Relaxed structures from a DFT study of Ag on Si's site in Si (Fd-3m)

They can include metastable forms, forms that only their symmetry keeps from distorting, and reference structures, such as a clean host or a free molecule. Many lattices were held, and may come from another functional. Learned potentials proposed many of the starting structures, and made any amorphous part.

A supercell with the defect (1 Ag and 215 Si atoms, charge -2, net moment 1 μB), relaxed in HSE06:
216
Lattice="16.3327 0 0 0 0 16.3327 0 -16.3327 0" pbc="T T T"
Si 14.296 -12.952 0.645
Si 0.676 -15.657 0.662
Si 6.131 -15.655 0.684
Si 11.543 -15.646 0.705
Si 3.435 -12.938 0.709
Si 8.853 -12.931 0.679
Si 0.668 -10.227 0.663
Si 6.127 -10.208 0.68
Si 11.577 -10.217 0.671
Si 3.397 -7.491 0.677
Si 8.85 -7.489 0.679
Si 14.293 -7.498 0.671
Si 0.679 -4.763 0.679
Si 6.121 -4.766 0.681
Si 11.573 -4.767 0.677
Si 14.301 -2.067 0.707
Si 3.4 -2.041 0.679
Si 8.846 -2.044 0.681
Si 15.653 -14.296 2.03
Si 2.043 -11.57 2.036
Si 7.489 -11.57 2.038
Si 12.945 -11.585 2.021
Si 10.213 -8.854 2.034
Si 15.659 -8.853 2.035
Si 4.762 -8.848 2.04
Si 2.041 -6.126 2.038
Si 7.485 -6.127 2.04
Si 12.933 -6.132 2.036
Si 4.759 -3.403 2.041
Si 10.211 -3.404 2.041
Si 2.033 -0.678 2.036
Si 7.488 -0.684 2.045
Si 12.927 -0.684 2.04
Si 4.785 -14.294 2.062
Si 10.188 -14.297 2.061
Si 15.648 -3.424 2.062
Si 3.401 -15.655 3.404
Si 8.836 -15.655 3.417
Si 14.291 -15.654 3.398
Si 0.68 -12.934 3.396
Si 6.133 -12.928 3.41
Si 11.573 -12.932 3.394
Si 3.399 -10.207 3.4
Si 8.849 -10.208 3.398
Si 14.292 -10.213 3.393
Si 0.679 -7.486 3.4
Si 6.124 -7.487 3.402
Si 11.568 -7.488 3.397
Si 3.399 -4.765 3.403
Si 8.848 -4.764 3.401
Si 14.289 -4.777 3.411
Si 0.679 -2.045 3.404
Si 6.121 -2.042 3.403
Si 11.571 -2.042 3.404
Si 2.04 -14.291 4.765
Si 7.48 -14.292 4.764
Si 12.931 -14.292 4.761
Si 4.761 -11.567 4.761
Si 10.211 -11.569 4.756
Si 15.653 -11.571 4.76
Si 2.041 -8.845 4.762
Si 7.486 -8.848 4.762
Si 12.931 -8.847 4.755
Si 4.762 -6.125 4.764
Si 10.209 -6.125 4.764
Si 15.653 -6.124 4.764
Si 2.04 -3.403 4.767
Si 7.485 -3.402 4.765
Si 12.931 -3.404 4.766
Si 4.759 -0.682 4.768
Si 10.21 -0.682 4.766
Si 15.651 -0.681 4.765
Si 6.127 -15.652 6.122
Si 11.57 -15.652 6.125
Si 0.676 -15.649 6.129
Si 3.4 -12.927 6.124
Si 8.835 -12.927 6.107
Si 14.29 -12.93 6.126
Si 0.68 -10.205 6.123
Si 6.121 -10.205 6.123
Si 11.569 -10.207 6.119
Si 3.4 -7.484 6.126
Si 8.846 -7.486 6.124
Si 14.289 -7.474 6.114
Si 0.677 -4.761 6.129
Si 6.123 -4.764 6.126
Si 11.568 -4.762 6.127
Si 3.396 -2.04 6.131
Si 8.848 -2.041 6.128
Si 14.29 -2.04 6.128
Si 4.775 -14.288 7.474
Si 10.182 -14.289 7.458
Si 15.65 -14.288 7.495
Si 2.034 -11.573 7.49
Si 7.485 -11.565 7.48
Si 12.926 -11.564 7.483
Si 4.759 -8.846 7.488
Si 10.21 -8.845 7.484
Si 15.648 -8.826 7.464
Si 2.039 -6.123 7.49
Si 7.486 -6.124 7.487
Si 12.93 -6.12 7.488
Si 4.76 -3.401 7.489
Si 10.211 -3.399 7.49
Si 15.654 -3.394 7.494
Si 2.038 -0.674 7.496
Si 7.484 -0.681 7.489
Si 12.939 -0.672 7.496
Si 8.848 -15.653 8.847
Si 3.419 -15.639 8.833
Si 6.128 -12.926 8.843
Si 11.531 -12.934 8.809
Si 3.399 -10.21 8.848
Si 8.844 -10.204 8.844
Si 14.299 -10.182 8.819
Si 0.679 -7.488 8.849
Si 6.12 -7.483 8.846
Si 11.57 -7.484 8.848
Si 8.847 -4.761 8.848
Si 14.283 -15.633 8.868
Si 0.67 -12.92 8.86
Si 3.394 -4.755 8.853
Si 14.29 -4.756 8.853
Si 0.663 -2.019 8.867
Si 6.121 -2.04 8.851
Si 11.573 -2.036 8.852
Si 2.064 -14.288 10.194
Si 7.486 -14.29 10.207
Si 12.889 -14.249 10.175
Si 4.769 -11.568 10.208
Si 10.206 -11.564 10.202
Si 15.604 -11.556 10.187
Si 2.029 -8.862 10.217
Si 12.928 -8.85 10.204
Si 7.486 -8.84 10.205
Si 4.758 -6.122 10.209
Si 10.212 -6.119 10.207
Si 15.65 -6.124 10.211
Si 2.035 -3.388 10.215
Si 7.484 -3.402 10.209
Si 12.943 -3.383 10.222
Si 4.759 -0.677 10.21
Si 10.216 -0.673 10.218
Si 15.668 -0.628 10.252
Si 14.253 -12.921 11.487
Si 6.126 -15.652 11.571
Si 0.745 -15.611 11.573
Si 11.59 -15.647 11.573
Si 3.409 -12.921 11.569
Si 8.852 -12.931 11.567
Si 0.671 -10.241 11.57
Si 6.129 -10.203 11.566
Si 11.555 -10.198 11.575
Si 3.397 -7.488 11.567
Si 8.841 -7.473 11.566
Si 14.292 -7.493 11.57
Si 0.675 -4.756 11.575
Si 6.123 -4.765 11.57
Si 11.574 -4.758 11.571
Si 3.408 -2.042 11.583
Si 8.848 -2.044 11.569
Si 14.289 -2.005 11.591
Si 4.764 -14.291 12.93
Si 10.216 -14.292 12.929
Si 7.49 -11.569 12.928
Si 12.93 -11.586 12.873
Si 15.652 -8.865 12.927
Si 4.779 -8.831 12.93
Si 10.197 -8.834 12.923
Si 2.037 -6.125 12.931
Si 7.481 -6.123 12.929
Si 12.934 -6.126 12.929
Si 4.769 -3.408 12.932
Si 10.19 -3.422 12.935
Si 15.65 -3.386 12.935
Si 2.047 -0.667 12.926
Si 7.489 -0.682 12.931
Ag 15.6 -14.257 12.961
Si 2.066 -11.563 12.952
Si 12.91 -0.684 12.981
Si 3.412 -15.653 14.302
Si 8.852 -15.653 14.291
Si 14.252 -15.695 14.339
Si 0.789 -12.966 14.29
Si 6.128 -12.931 14.291
Si 11.597 -12.942 14.281
Si 14.3 -10.258 14.267
Si 3.424 -10.191 14.279
Si 8.853 -10.209 14.29
Si 0.677 -7.495 14.288
Si 6.13 -7.479 14.292
Si 11.577 -7.496 14.288
Si 3.398 -4.761 14.293
Si 8.84 -4.779 14.292
Si 14.292 -4.761 14.291
Si 11.544 -2.063 14.283
Si 0.668 -2.014 14.299
Si 6.131 -2.047 14.293
Si 10.223 -11.583 15.638
Si 15.695 -11.625 15.606
Si 2.041 -8.857 15.648
Si 12.949 -8.874 15.632
Si 10.214 -6.133 15.65
Si 15.653 -6.128 15.649
Si 2.031 -3.392 15.645
Si 2.086 -14.279 15.684
Si 7.49 -14.293 15.652
Si 12.911 -14.342 15.663
Si 4.765 -11.568 15.652
Si 7.489 -8.849 15.65
Si 4.759 -6.126 15.653
Si 7.489 -3.41 15.655
Si 12.928 -3.399 15.654
Si 4.772 -0.684 15.652
Si 10.208 -0.685 15.656
Si 15.604 -0.693 15.673
